Relaxed structures from a DFT study of interstitial C at the Si core of the basal 30° Shockley partial in SiC (P63mc)

They can include metastable forms and reference structures, such as a clean host or a free molecule. Learned potentials proposed many of the starting structures, and made any amorphous part.

The defect in the dipole's cell (C449Si448), relaxed in r2SCAN:
897
Lattice="19.1785 -20.1684 -0.681 18.2296 20.1684 0.7312 0 0 12.3107" pbc="T T T"
C 20.694 -0.309 0.037
Si 11.866 0.265 0.05
Si 17.138 0.312 0.044
C 15.389 -0.33 0.095
C 17.282 -17.956 0.168
Si 20.841 -17.332 0.183
C 20.891 -15.441 0.239
Si 19.118 -14.807 0.246
Si 19.105 -4.727 0.242
C 19.05 -2.833 0.175
C 24.459 -2.773 0.221
Si 15.487 -2.219 0.201
Si 20.818 -2.198 0.161
C 15.56 -15.432 0.261
C 13.81 -12.9 0.347
C 19.144 -12.912 0.281
C 24.504 -12.925 0.313
Si 15.59 -12.286 0.311
Si 20.929 -12.287 0.287
C 15.595 -10.402 0.318
C 20.934 -10.397 0.304
Si 17.372 -9.77 0.3
Si 22.716 -9.759 0.329
C 17.362 -7.879 0.288
C 22.706 -7.858 0.331
Si 15.583 -7.26 0.3
Si 20.919 -7.241 0.295
C 15.561 -5.376 0.276
C 20.896 -5.35 0.261
Si 13.78 -4.757 0.313
Si 24.483 -4.678 0.305
C 13.738 -2.864 0.279
Si 10.249 -2.32 0.336
Si 26.249 -2.103 0.258
C 10.259 -10.392 0.418
C 26.29 -10.401 0.389
Si 12.039 -9.775 0.367
C 12.034 -7.894 0.353
Si 10.254 -7.288 0.413
Si 26.288 -7.2 0.407
C 10.249 -5.416 0.419
C 26.289 -5.282 0.385
Si 28.072 -9.764 0.454
C 28.069 -7.85 0.48
Si 8.479 -4.787 0.492
Si 29.9 -4.699 0.543
C 8.486 -2.909 0.532
C 31.678 -5.35 0.59
C 29.96 -2.806 0.591
Si 5.001 -2.223 0.644
Si 8.667 0.247 0.589
C 3.223 -2.846 0.658
Si 31.776 -2.188 0.667
C 5.077 -0.328 0.743
C 31.965 -0.294 0.783
Si 3.33 0.312 0.769
Si 35.441 0.321 0.813
Si 30.259 0.377 0.791
C 3.429 2.203 0.865
Si 7.052 2.788 0.934
Si 33.755 2.849 0.929
C 8.848 2.114 0.988
C 30.247 2.266 0.967
C 7.092 4.686 0.993
Si 5.306 5.34 0.96
Si 32.028 5.381 1.041
Si 7.114 7.863 1.042
Si 28.522 2.984 1.067
C 28.505 4.833 1.13
Si 10.698 5.298 1.122
C 10.691 7.213 1.125
Si 26.717 5.416 1.23
C 26.713 7.293 1.225
Si 12.472 7.855 1.207
Si 28.491 7.905 1.16
C 12.465 9.756 1.216
Si 24.928 10.397 1.222
C 24.93 12.278 1.218
Si 12.474 12.924 1.245
C 24.983 2.291 1.29
C 12.496 4.684 1.26
C 23.177 4.761 1.323
Si 16.075 5.351 1.331
Si 21.4 5.377 1.346
C 16.052 7.247 1.285
C 21.383 7.268 1.31
Si 17.827 7.877 1.305
Si 23.155 7.895 1.282
C 17.819 9.766 1.291
C 23.151 9.774 1.262
Si 14.249 10.391 1.26
Si 19.597 10.399 1.29
C 14.255 12.292 1.278
C 19.605 12.292 1.295
Si 17.829 12.915 1.303
Si 23.16 12.907 1.265
C 17.856 14.805 1.332
C 23.176 14.79 1.296
Si 16.085 15.438 1.329
Si 21.412 15.43 1.331
C 14.337 2.19 1.428
C 19.697 2.217 1.44
Si 12.522 2.787 1.357
Si 17.911 2.838 1.436
Si 23.211 2.877 1.373
C 17.862 4.728 1.363
C 16.139 17.335 1.384
Si 17.93 17.963 1.404
C 23.356 -0.279 1.547
Si 25.093 0.415 1.465
C 18.017 19.859 1.479
C 18.048 -0.321 1.589
Si 14.447 0.298 1.607
Si 19.794 0.321 1.555
C 19.937 -17.959 1.707
Si 18.175 -17.328 1.72
C 16.389 -2.847 1.739
C 21.742 -2.813 1.719
Si 18.146 -2.21 1.699
Si 23.531 -2.166 1.739
C 12.659 -0.352 1.698
C 18.221 -15.439 1.778
Si 16.453 -14.804 1.804
Si 21.797 -14.813 1.788
C 16.475 -12.912 1.841
C 21.822 -12.915 1.823
Si 18.256 -12.288 1.825
Si 23.609 -12.291 1.849
C 18.262 -10.401 1.837
Si 20.041 -9.766 1.84
C 14.695 -7.881 1.846
C 20.03 -7.871 1.832
Si 18.248 -7.252 1.821
C 18.223 -5.365 1.79
C 23.587 -5.326 1.84
Si 16.44 -4.739 1.798
Si 21.789 -4.71 1.794
Si 12.826 -2.235 1.81
Si 12.928 -12.275 1.899
C 12.93 -10.399 1.897
C 23.612 -10.395 1.872
Si 14.705 -9.771 1.861
Si 25.396 -9.756 1.919
C 25.39 -7.844 1.931
Si 12.914 -7.267 1.881
Si 23.601 -7.222 1.874
C 12.893 -5.381 1.867
Si 11.113 -4.76 1.942
Si 27.187 -4.627 1.941
C 11.065 -2.834 1.95
C 27.217 -2.673 1.87
Si 9.366 -9.778 1.967
C 9.363 -7.902 1.957
Si 7.591 -7.279 2.017
Si 28.963 -7.217 2.037
C 7.599 -5.403 2.041
C 28.973 -5.309 2.053
Si 5.84 -4.752 2.1
Si 7.666 -2.26 2.114
Si 29.06 -2.14 2.111
Si 32.584 -4.722 2.152
C 5.878 -2.858 2.158
C 32.642 -2.824 2.211
Si 2.352 -2.209 2.208
C 7.829 -0.369 2.192
Si 34.443 -2.202 2.252
C 2.426 -0.314 2.285
C 29.41 -0.262 2.253
C 34.551 -0.307 2.344
Si 0.675 0.319 2.304
Si 6.029 0.287 2.272
Si 32.805 0.331 2.36
C 6.128 2.174 2.44
Si 4.348 2.821 2.422
C 32.866 2.221 2.464
Si 31.12 2.87 2.52
C 4.397 4.714 2.482
Si 27.893 0.612 2.552
C 27.628 2.391 2.602
Si 9.781 2.728 2.619
C 9.792 4.646 2.625
C 31.137 4.754 2.587
Si 8.002 5.311 2.558
C 8.009 7.223 2.585
Si 29.38 5.418 2.666
C 29.381 7.293 2.689
Si 9.793 7.852 2.653
C 9.788 9.757 2.681
Si 11.569 10.396 2.746
Si 25.831 2.903 2.809
C 25.831 4.779 2.793
Si 13.394 5.33 2.801
Si 24.053 5.394 2.845
C 13.375 7.232 2.761
C 24.046 7.278 2.819
Si 15.154 7.867 2.811
Si 20.493 7.886 2.846
Si 25.82 7.899 2.771
C 15.144 9.761 2.806
C 20.486 9.771 2.828
C 25.817 9.773 2.753
Si 16.926 10.395 2.827
Si 22.263 10.4 2.806
C 11.569 12.305 2.771
C 16.933 12.292 2.838
C 22.269 12.289 2.807
Si 15.154 12.916 2.826
Si 20.497 12.914 2.835
C 11.606 2.136 2.899
C 22.348 2.235 2.939
C 15.189 4.714 2.871
C 20.523 4.738 2.898
Si 18.742 5.362 2.894
C 18.72 7.257 2.851
C 15.181 14.809 2.854
C 20.519 14.801 2.864
Si 18.752 15.435 2.88
C 18.799 17.33 2.935
C 17.032 2.207 2.984
Si 15.235 2.825 2.956
Si 20.568 2.849 2.963
C 15.397 -0.335 3.139
C 20.687 -0.311 3.11
C 25.714 -0.238 3.081
Si 17.141 0.31 3.1
Si 22.433 0.338 3.071
Si 20.813 -2.2 3.233
C 17.279 -17.957 3.25
Si 20.843 -17.332 3.259
C 15.559 -15.434 3.342
C 20.893 -15.441 3.316
Si 19.12 -14.807 3.323
C 15.561 -5.377 3.35
C 20.895 -5.353 3.334
Si 19.104 -4.729 3.318
C 13.739 -2.868 3.335
C 19.046 -2.834 3.251
C 24.459 -2.792 3.319
Si 15.487 -2.223 3.265
Si 11.79 0.254 3.298
C 13.81 -12.905 3.426
C 19.145 -12.912 3.359
C 24.502 -12.923 3.39
Si 15.589 -12.287 3.388
Si 20.929 -12.288 3.364
C 15.594 -10.404 3.393
C 20.934 -10.397 3.38
Si 12.038 -9.777 3.444
Si 17.371 -9.771 3.376
Si 22.716 -9.761 3.405
C 12.034 -7.895 3.43
C 17.362 -7.879 3.364
C 22.707 -7.861 3.405
Si 15.583 -7.262 3.376
Si 20.919 -7.243 3.37
Si 13.782 -4.759 3.385
Si 24.48 -4.68 3.389
Si 26.31 -2.052 3.399
C 10.258 -10.396 3.497
C 26.289 -10.403 3.466
Si 28.072 -9.766 3.531
Si 10.254 -7.289 3.481
Si 26.285 -7.207 3.481
C 10.248 -5.419 3.49
C 26.283 -5.3 3.462
C 28.069 -7.854 3.558
Si 8.477 -4.793 3.581
Si 29.888 -4.694 3.621
C 8.474 -2.919 3.643
Si 10.229 -2.318 3.596
C 31.671 -5.344 3.669
C 3.224 -2.845 3.729
C 29.932 -2.788 3.671
Si 5.003 -2.222 3.713
Si 31.754 -2.194 3.754
C 5.087 -0.328 3.786
C 27.112 -0.274 3.773
Si 3.335 0.312 3.825
Si 8.595 0.262 3.839
C 31.896 -0.299 3.884
Si 35.434 0.321 3.9
C 3.433 2.202 3.939
Si 30.168 0.354 3.957
Si 7.038 2.803 4.019
Si 33.751 2.846 4.014
Si 5.303 5.345 4.038
C 8.813 2.138 4.084
C 30.22 2.243 4.06
C 7.084 4.696 4.072
Si 32.026 5.375 4.124
Si 7.113 7.862 4.119
C 10.218 -0.508 4.16
Si 28.489 2.932 4.189
C 28.487 4.795 4.215
Si 10.7 5.298 4.197
C 10.691 7.213 4.2
Si 28.489 7.9 4.239
C 12.502 4.689 4.331
Si 26.71 5.406 4.311
C 26.712 7.286 4.302
Si 12.473 7.854 4.283
C 12.466 9.755 4.293
C 23.151 9.773 4.34
Si 14.249 10.392 4.338
Si 24.928 10.396 4.299
C 24.931 12.278 4.295
Si 12.472 12.927 4.324
Si 23.16 12.907 4.34
C 24.974 2.26 4.399
Si 12.536 2.797 4.428
C 17.86 4.726 4.441
C 23.176 4.756 4.402
Si 16.073 5.349 4.409
Si 21.399 5.375 4.424
C 16.051 7.246 4.362
C 21.383 7.266 4.387
Si 17.826 7.877 4.383
Si 23.155 7.893 4.36
C 17.818 9.766 4.368
Si 19.597 10.399 4.368
C 14.254 12.294 4.356
C 19.605 12.292 4.373
Si 17.829 12.915 4.382
C 17.855 14.805 4.411
C 23.176 14.79 4.368
Si 16.084 15.438 4.409
Si 21.413 15.43 4.406
C 14.354 2.191 4.5
C 19.695 2.216 4.518
Si 17.908 2.836 4.514
Si 23.203 2.872 4.459
C 16.138 17.334 4.466
Si 17.928 17.963 4.485
Si 19.783 0.319 4.634
Si 24.936 0.372 4.604
C 18.013 19.859 4.563
C 18.03 -0.321 4.668
C 23.246 -0.301 4.674
Si 14.533 0.297 4.67
C 19.942 -17.959 4.784
Si 18.177 -17.328 4.798
C 16.377 -2.844 4.817
C 21.716 -2.828 4.797
Si 18.137 -2.21 4.776
Si 23.49 -2.19 4.8
C 12.845 -0.367 4.755
C 18.223 -15.438 4.855
Si 16.454 -14.803 4.881
Si 21.794 -14.81 4.867
C 16.475 -12.911 4.918
C 21.82 -12.913 4.901
Si 18.256 -12.288 4.903
Si 23.608 -12.292 4.927
C 18.261 -10.401 4.914
Si 14.708 -9.778 4.938
Si 20.041 -9.767 4.917
C 14.705 -7.895 4.924
C 20.03 -7.871 4.909
Si 18.247 -7.252 4.898
C 12.927 -5.42 4.944
C 18.22 -5.365 4.866
C 23.577 -5.343 4.918
Si 16.434 -4.738 4.876
Si 21.779 -4.721 4.87
Si 12.871 -2.262 4.883
Si 12.925 -12.279 4.975
C 12.928 -10.401 4.975
C 23.611 -10.397 4.951
Si 9.366 -9.774 5.044
Si 25.395 -9.76 4.996
C 9.366 -7.894 5.035
C 25.388 -7.851 5.008
Si 12.931 -7.288 4.958
Si 23.597 -7.232 4.951
Si 11.154 -4.839 5.016
Si 27.183 -4.687 5.029
C 11.166 -3.01 5.019
C 27.2 -2.809 4.99
Si 7.589 -7.28 5.096
Si 28.969 -7.228 5.115
C 7.591 -5.408 5.121
C 28.979 -5.329 5.134
Si 5.83 -4.758 5.178
Si 32.581 -4.722 5.23
C 5.845 -2.871 5.237
Si 7.603 -2.252 5.195
Si 29.021 -2.172 5.214
C 32.634 -2.825 5.291
Si 2.36 -2.209 5.285
Si 34.435 -2.203 5.329
C 7.617 -0.359 5.292
C 2.446 -0.314 5.36
C 34.528 -0.306 5.423
Si 0.686 0.318 5.38
Si 5.932 0.303 5.363
Si 27.508 0.408 5.425
C 29.23 -0.285 5.467
Si 32.772 0.329 5.454
C 6.104 2.188 5.52
C 32.853 2.219 5.544
Si 4.338 2.833 5.502
Si 31.102 2.862 5.611
C 4.391 4.721 5.559
Si 8.004 5.311 5.634
C 27.59 2.276 5.712
Si 9.8 2.741 5.686
C 9.797 4.653 5.702
C 31.13 4.748 5.665
Si 29.37 5.402 5.747
C 8.009 7.223 5.663
Si 9.794 7.85 5.731
C 13.373 7.23 5.84
C 29.378 7.282 5.764
Si 25.82 7.898 5.848
C 9.789 9.755 5.759
C 25.818 9.774 5.829
Si 11.571 10.392 5.823
C 11.573 12.298 5.849
C 10.244 -0.517 5.899
Si 25.839 2.9 5.899
C 25.828 4.777 5.871
Si 13.392 5.327 5.882
Si 24.053 5.391 5.923
C 18.72 7.257 5.928
C 24.046 7.277 5.897
Si 15.153 7.866 5.889
Si 20.493 7.885 5.924
C 15.144 9.76 5.883
C 20.487 9.771 5.905
Si 16.925 10.395 5.905
Si 22.263 10.401 5.883
C 16.933 12.292 5.916
C 22.27 12.29 5.884
Si 15.153 12.916 5.904
Si 20.498 12.914 5.912
C 15.18 14.808 5.932
C 20.521 14.801 5.941
C 11.636 2.154 5.958
C 22.339 2.231 6.025
Si 15.232 2.823 6.037
Si 20.564 2.85 6.043
C 15.187 4.714 5.952
C 20.522 4.738 5.976
Si 18.741 5.363 5.971
Si 18.754 15.436 5.958
C 18.804 17.33 6.012
C 17.03 2.207 6.067
C 20.659 -0.315 6.204
C 25.952 -0.285 6.166
Si 11.867 0.265 6.205
Si 17.138 0.311 6.2
Si 22.392 0.334 6.177
C 17.278 -17.955 6.324
Si 20.843 -17.331 6.337
C 19.038 -2.837 6.329
Si 20.801 -2.203 6.312
C 15.389 -0.331 6.251
C 15.56 -15.432 6.416
C 20.892 -15.441 6.394
Si 19.12 -14.806 6.4
C 19.145 -12.912 6.436
Si 20.929 -12.288 6.442
C 17.362 -7.879 6.443
Si 20.918 -7.245 6.449
C 15.561 -5.377 6.431
C 20.891 -5.356 6.414
Si 19.1 -4.731 6.396
C 13.738 -2.864 6.434
C 24.42 -2.811 6.381
Si 15.487 -2.22 6.355
Si 26.204 -2.159 6.411
C 13.811 -12.904 6.501
C 24.503 -12.926 6.468
Si 15.59 -12.286 6.466
C 15.594 -10.403 6.473
C 20.933 -10.398 6.459
C 26.288 -10.404 6.545
Si 12.037 -9.776 6.522
Si 17.371 -9.771 6.455
Si 22.715 -9.763 6.484
C 12.034 -7.895 6.508
C 22.705 -7.865 6.485
Si 15.583 -7.261 6.454
C 26.27 -5.329 6.548
Si 13.781 -4.757 6.468
Si 24.467 -4.706 6.46
Si 10.249 -2.32 6.491
C 10.258 -10.395 6.572
Si 28.072 -9.77 6.609
C 28.068 -7.86 6.636
Si 10.254 -7.288 6.568
Si 26.28 -7.224 6.565
C 10.249 -5.416 6.574
Si 8.48 -4.787 6.647
C 31.673 -5.35 6.748
Si 29.891 -4.701 6.702
C 8.486 -2.909 6.687
Si 8.668 0.247 6.745
C 3.224 -2.846 6.813
C 29.935 -2.801 6.76
Si 5.002 -2.223 6.799
Si 31.745 -2.19 6.834
C 5.079 -0.328 6.898
Si 3.332 0.313 6.923
C 31.852 -0.293 6.973
Si 35.433 0.322 6.969
Si 30.088 0.352 7.028
C 3.431 2.203 7.02
C 8.848 2.114 7.143
C 30.202 2.237 7.143
Si 7.053 2.788 7.089
Si 33.749 2.848 7.087
C 7.092 4.685 7.149
Si 5.306 5.339 7.115
Si 28.458 2.887 7.249
Si 32.025 5.376 7.197
Si 7.113 7.861 7.197
C 28.479 4.773 7.288
Si 10.698 5.298 7.278
C 10.69 7.212 7.28
Si 28.488 7.901 7.312
C 12.496 4.684 7.415
Si 26.712 5.406 7.385
C 16.052 7.247 7.44
C 26.712 7.287 7.379
Si 12.472 7.854 7.362
Si 23.154 7.894 7.437
C 12.466 9.754 7.372
C 17.818 9.766 7.446
C 23.151 9.774 7.416
Si 14.249 10.391 7.416
Si 19.597 10.399 7.445
Si 24.927 10.396 7.376
C 14.255 12.292 7.434
C 24.93 12.277 7.373
Si 12.473 12.923 7.401
Si 23.16 12.906 7.42
C 24.982 2.252 7.475
Si 12.522 2.786 7.512
Si 23.212 2.865 7.536
C 17.862 4.727 7.519
C 23.179 4.753 7.48
Si 16.074 5.351 7.486
Si 21.401 5.373 7.501
C 21.384 7.265 7.465
Si 17.827 7.877 7.46
C 19.605 12.292 7.45
Si 17.829 12.915 7.459
C 17.856 14.804 7.487
C 23.176 14.789 7.451
Si 16.084 15.437 7.485
Si 21.413 15.43 7.486
C 16.139 17.333 7.539
Si 25.062 0.355 7.645
C 14.337 2.19 7.584
C 19.695 2.217 7.6
Si 17.91 2.838 7.593
Si 17.929 17.963 7.559
C 18.013 19.859 7.633
C 23.321 -0.295 7.716
Si 19.783 0.32 7.721
C 18.041 -0.323 7.752
Si 14.447 0.298 7.763
C 19.939 -17.958 7.86
Si 18.177 -17.326 7.872
C 18.222 -15.437 7.931
Si 21.797 -14.814 7.944
C 18.222 -5.365 7.946
Si 21.776 -4.72 7.949
C 16.386 -2.848 7.896
C 21.716 -2.824 7.874
Si 18.142 -2.211 7.857
Si 23.487 -2.183 7.875
C 12.659 -0.352 7.853
Si 16.455 -14.801 7.957
C 16.476 -12.91 7.995
C 21.821 -12.915 7.979
Si 12.927 -12.275 8.05
Si 18.256 -12.287 7.98
Si 23.608 -12.293 8.005
C 18.262 -10.4 7.992
C 23.61 -10.398 8.029
Si 14.704 -9.771 8.015
Si 20.041 -9.767 7.995
C 14.695 -7.881 8.001
C 20.03 -7.872 7.989
Si 12.914 -7.267 8.035
Si 18.248 -7.252 7.977
Si 23.595 -7.234 8.031
C 12.893 -5.381 8.022
C 23.575 -5.342 7.998
Si 16.439 -4.74 7.954
C 27.187 -2.741 8.017
Si 12.826 -2.235 7.965
C 12.929 -10.398 8.051
Si 9.366 -9.777 8.121
Si 25.394 -9.763 8.077
C 9.363 -7.901 8.111
C 25.385 -7.856 8.093
Si 11.113 -4.76 8.097
Si 27.182 -4.667 8.083
C 11.065 -2.834 8.105
Si 7.591 -7.279 8.172
Si 28.965 -7.227 8.192
C 7.599 -5.403 8.196
C 28.973 -5.323 8.21
Si 5.84 -4.752 8.255
Si 32.586 -4.724 8.305
C 5.878 -2.858 8.313
Si 7.667 -2.26 8.269
Si 29.017 -2.155 8.289
C 7.829 -0.369 8.348
C 32.643 -2.827 8.362
Si 2.353 -2.209 8.361
Si 34.441 -2.201 8.403
C 2.428 -0.314 8.437
Si 6.029 0.287 8.427
C 29.155 -0.262 8.55
C 34.537 -0.305 8.491
Si 0.679 0.32 8.454
Si 32.781 0.332 8.509
C 6.128 2.174 8.595
C 32.854 2.223 8.615
Si 4.348 2.821 8.577
C 4.398 4.714 8.637
Si 31.101 2.867 8.674
C 31.132 4.753 8.737
Si 8.002 5.31 8.713
C 8.009 7.222 8.741
C 27.585 2.359 8.823
Si 9.781 2.727 8.774
C 9.792 4.646 8.78
Si 29.373 5.411 8.807
C 29.379 7.289 8.834
Si 9.793 7.85 8.809
C 9.788 9.755 8.838
C 25.823 4.794 8.948
C 13.375 7.232 8.917
Si 25.819 7.901 8.924
C 25.817 9.774 8.906
Si 11.57 10.393 8.901
C 11.571 12.3 8.926
Si 25.831 2.924 8.972
C 15.189 4.714 9.026
Si 13.394 5.33 8.957
Si 18.743 5.362 9.05
Si 24.05 5.399 9
C 18.721 7.256 9.006
C 24.043 7.282 8.974
Si 15.154 7.867 8.967
Si 20.493 7.884 9.001
C 15.145 9.76 8.961
C 20.487 9.77 8.983
Si 16.926 10.395 8.982
Si 22.263 10.401 8.961
C 16.934 12.291 8.993
C 22.27 12.289 8.962
Si 15.155 12.915 8.981
Si 20.497 12.914 8.99
C 15.182 14.807 9.009
C 20.52 14.8 9.019
Si 18.753 15.435 9.035
C 11.606 2.136 9.054
C 17.03 2.207 9.141
C 22.35 2.23 9.102
Si 15.234 2.825 9.112
Si 20.57 2.848 9.121
C 20.525 4.737 9.054
C 18.801 17.329 9.088
C 25.938 -0.288 9.18
Si 22.439 0.335 9.235
Si 27.585 0.544 9.206
C 15.395 -0.335 9.297
C 20.691 -0.311 9.278
Si 17.138 0.311 9.26
C 17.282 -17.954 9.398
Si 20.843 -17.332 9.413
C 19.044 -2.834 9.41
Si 15.487 -2.223 9.422
Si 20.809 -2.2 9.393
C 15.561 -15.429 9.491
C 20.893 -15.441 9.471
Si 19.12 -14.807 9.477
C 19.144 -12.912 9.514
C 24.501 -12.923 9.546
Si 15.59 -12.284 9.541
Si 20.929 -12.288 9.519
C 15.595 -10.402 9.548
C 20.934 -10.397 9.537
Si 17.372 -9.77 9.532
C 17.363 -7.878 9.52
Si 15.583 -7.261 9.532
Si 20.918 -7.243 9.529
C 15.561 -5.376 9.506
C 20.893 -5.353 9.495
Si 13.782 -4.759 9.541
Si 19.102 -4.729 9.476
Si 24.469 -4.697 9.535
C 13.739 -2.868 9.491
C 24.425 -2.801 9.452
Si 26.204 -2.142 9.472
Si 11.79 0.254 9.453
C 13.811 -12.898 9.577
C 10.26 -10.391 9.649
C 26.289 -10.404 9.624
Si 12.039 -9.774 9.598
Si 22.715 -9.762 9.563
C 12.034 -7.893 9.585
C 22.705 -7.861 9.566
Si 10.254 -7.289 9.636
Si 26.284 -7.211 9.639
C 10.248 -5.418 9.645
C 26.279 -5.299 9.618
Si 28.071 -9.767 9.687
C 28.067 -7.855 9.714
Si 8.477 -4.793 9.736
C 31.676 -5.349 9.823
Si 29.896 -4.699 9.773
C 8.474 -2.919 9.798
C 29.945 -2.8 9.822
Si 10.228 -2.318 9.752
C 3.224 -2.845 9.884
Si 5.003 -2.222 9.869
Si 31.762 -2.192 9.901
C 5.087 -0.328 9.941
C 31.897 -0.294 10.03
Si 3.335 0.312 9.98
Si 8.595 0.262 9.994
Si 35.444 0.323 10.04
Si 30.159 0.35 10.083
C 3.433 2.202 10.094
C 8.813 2.138 10.24
C 30.213 2.25 10.213
Si 7.038 2.803 10.175
Si 33.755 2.852 10.157
C 7.084 4.696 10.228
Si 5.302 5.344 10.194
C 10.217 -0.508 10.315
Si 28.488 2.975 10.329
Si 32.028 5.384 10.269
Si 7.113 7.861 10.275
C 28.497 4.83 10.367
Si 10.7 5.298 10.352
C 10.691 7.212 10.357
Si 12.473 7.854 10.439
Si 28.491 7.906 10.387
C 12.466 9.754 10.449
C 24.931 12.279 10.45
C 12.502 4.689 10.487
Si 26.714 5.423 10.46
C 16.051 7.246 10.518
C 21.384 7.265 10.543
C 26.712 7.298 10.456
Si 17.827 7.877 10.538
Si 23.155 7.896 10.515
C 17.819 9.766 10.524
C 23.151 9.775 10.495
Si 14.249 10.391 10.493
Si 19.597 10.399 10.523
Si 24.928 10.397 10.454
C 14.255 12.292 10.511
C 19.606 12.292 10.528
Si 12.474 12.924 10.478
Si 17.83 12.915 10.537
Si 23.161 12.907 10.496
C 23.176 14.79 10.524
C 24.996 2.257 10.551
Si 12.535 2.797 10.584
Si 23.217 2.867 10.615
C 17.861 4.726 10.597
C 23.182 4.754 10.558
Si 16.073 5.349 10.564
Si 21.402 5.374 10.58
C 17.857 14.804 10.565
Si 16.086 15.437 10.562
Si 21.413 15.43 10.561
C 16.142 17.333 10.615
Si 17.931 17.963 10.636
Si 25.075 0.363 10.715
C 14.353 2.192 10.656
C 19.695 2.216 10.675
Si 17.908 2.836 10.67
C 18.019 19.859 10.71
C 18.033 -0.319 10.826
C 23.346 -0.292 10.801
Si 14.531 0.298 10.826
Si 19.788 0.32 10.793
C 19.941 -17.96 10.938
Si 18.177 -17.328 10.95
Si 18.139 -2.209 10.935
C 12.843 -0.367 10.911
C 18.222 -15.438 11.009
Si 16.454 -14.802 11.035
Si 21.793 -14.81 11.022
C 18.22 -5.363 11.024
Si 16.435 -4.737 11.032
Si 21.782 -4.715 11.028
C 16.379 -2.843 10.975
C 21.73 -2.819 10.953
Si 12.871 -2.262 11.039
Si 23.504 -2.179 10.96
C 16.474 -12.91 11.073
C 21.82 -12.912 11.057
Si 12.931 -12.269 11.129
Si 18.256 -12.287 11.058
Si 23.609 -12.291 11.084
C 12.932 -10.394 11.13
C 18.261 -10.4 11.07
C 23.612 -10.394 11.108
Si 14.71 -9.775 11.093
Si 20.041 -9.766 11.074
C 14.706 -7.893 11.079
C 20.03 -7.87 11.067
Si 12.931 -7.287 11.113
Si 18.246 -7.251 11.055
Si 23.599 -7.226 11.11
C 12.927 -5.42 11.1
C 23.583 -5.33 11.078
C 27.212 -2.707 11.087
Si 9.368 -9.773 11.199
Si 25.396 -9.756 11.154
C 9.367 -7.894 11.19
C 25.39 -7.843 11.169
Si 11.153 -4.839 11.172
Si 27.193 -4.647 11.16
C 11.165 -3.01 11.175
Si 7.59 -7.28 11.251
Si 28.966 -7.221 11.269
C 7.591 -5.408 11.277
C 28.978 -5.315 11.285
Si 5.83 -4.758 11.334
Si 32.587 -4.724 11.382
C 5.845 -2.871 11.393
C 32.648 -2.827 11.435
Si 7.603 -2.252 11.351
Si 2.36 -2.209 11.44
Si 29.067 -2.157 11.363
C 7.616 -0.359 11.448
Si 34.447 -2.201 11.477
C 2.446 -0.314 11.515
Si 0.686 0.318 11.533
Si 5.931 0.303 11.519
C 29.318 -0.282 11.632
C 34.56 -0.306 11.561
Si 32.819 0.335 11.574
Si 27.667 0.558 11.579
C 6.103 2.188 11.676
C 32.868 2.227 11.686
Si 4.337 2.832 11.658
Si 31.122 2.884 11.741
C 4.391 4.721 11.715
Si 9.8 2.741 11.842
C 31.14 4.766 11.81
Si 8.004 5.311 11.79
C 8.01 7.223 11.819
C 27.632 2.388 11.898
C 9.797 4.653 11.857
Si 29.385 5.436 11.889
C 29.383 7.305 11.916
Si 9.794 7.851 11.887
C 9.788 9.757 11.915
Si 25.853 2.932 12.046
C 25.833 4.8 12.02
Si 13.392 5.327 12.038
C 13.374 7.23 11.995
Si 15.153 7.866 12.044
Si 25.82 7.903 12.003
C 15.144 9.76 12.039
C 25.819 9.777 11.985
Si 11.57 10.394 11.979
Si 22.264 10.402 12.039
C 11.571 12.303 12.003
C 22.271 12.29 12.04
C 10.243 -0.517 12.054
C 11.636 2.154 12.114
C 15.187 4.714 12.107
C 20.524 4.738 12.131
Si 18.743 5.362 12.126
Si 24.054 5.4 12.077
C 18.721 7.257 12.084
C 24.045 7.283 12.051
Si 20.493 7.886 12.079
C 20.487 9.771 12.06
Si 16.926 10.394 12.06
C 16.934 12.291 12.071
Si 15.155 12.915 12.059
Si 20.498 12.914 12.067
C 15.183 14.807 12.086
C 20.521 14.802 12.097
Si 18.754 15.436 12.113
C 17.029 2.207 12.222
C 22.347 2.233 12.173
Si 15.231 2.824 12.192
Si 20.569 2.849 12.196
C 18.804 17.331 12.167
C 26.086 -0.223 12.286
Si 22.44 0.337 12.313
